Relaxed structures from a DFT study of gaseous Al2Cl6; name: aluminium trichloride dimer

They can include metastable forms and fragments. An ion may have rearranged or come apart. Learned potentials proposed many of the starting structures.

The neutral form of (AlCl3)2 (2 Al and 6 Cl atoms, singlet), relaxed in ωB97X-D3(BJ):
8
pbc="F F F"
Al 0.72 -0.886 1.071
Cl 2.761 -1.204 0.911
Cl -0.398 -1.711 2.609
Cl -0.272 -1.315 -0.906
Al -0.72 0.886 -1.069
Cl -2.762 1.201 -0.907
Cl 0.392 1.712 -2.611
Cl 0.279 1.317 0.903

The cation of (AlCl3)2 (2 Al and 6 Cl atoms, charge +1, doublet), relaxed in ωB97X-D3(BJ):
8
pbc="F F F"
Al 0.873 -0.813 1.346
Cl 2.891 -0.918 1.037
Cl -0.351 -1.443 2.856
Cl -0.146 -1.484 -0.67
Al -0.631 0.583 -0.964
Cl -2.599 1.164 -1.576
Cl -0.269 1.522 -2.855
Cl 0.231 1.391 0.825

The anion of (AlCl3)2 (2 Al and 6 Cl atoms, charge -1, doublet), relaxed in ωB97X-D3(BJ):
8
pbc="F F F"
Al 0.897 0.648 -0.824
Cl 0.251 2.672 -0.816
Cl 2.782 0.336 0.105
Cl 0.687 -0.322 -2.703
Al -0.897 -0.648 0.825
Cl -0.251 -2.672 0.815
Cl -2.783 -0.335 -0.104
Cl -0.686 0.322 2.703
